Relaxed crystal structures

Mo3MnB4 (Pm), relaxed in r2SCAN:
{"group": "Pm", "cell": {"a": 4.444, "b": 3.046, "c": 6.332, "beta": 110.67}, "sites": [["Mo", "1a", 0, 0, 0], ["Mo", "1a", -0.0019, 0, 0.4956], ["Mo", "1b", 0.4239, 0.5, 0.8531], ["Mn", "1b", 0.4232, 0.5, 0.3526], ["B", "1a", 0.5832, 0, 0.1479], ["B", "1a", 0.5854, 0, 0.6385], ["B", "1b", 0.8266, 0.5, 0.2072], ["B", "1b", 0.8291, 0.5, 0.7019]]}

Mo3MnB4 (Pmm2), relaxed in r2SCAN:
{"group": "Pmm2", "cell": {"a": 3.06, "b": 3.13, "c": 8.296}, "sites": [["Mo", "1a", 0, 0, 0], ["Mo", "1b", 0, 0.5, 0.49], ["Mo", "1c", 0.5, 0, 0.7039], ["Mn", "1d", 0.5, 0.5, 0.2111], ["B", "1a", 0, 0, 0.2794], ["B", "1b", 0, 0.5, 0.7934], ["B", "1c", 0.5, 0, 0.4008], ["B", "1d", 0.5, 0.5, 0.9174]]}

Ti3MnB4 (Pmmm), relaxed in r2SCAN:
{"group": "Pmmm", "cell": {"a": 3.017, "b": 3.164, "c": 8.154}, "sites": [["Ti", "1a", 0, 0, 0], ["Ti", "2s", 0.5, 0, 0.3203], ["Mn", "1g", 0, 0.5, 0.5], ["B", "2r", 0, 0.5, 0.2193], ["B", "2t", 0.5, 0.5, 0.1076]]}
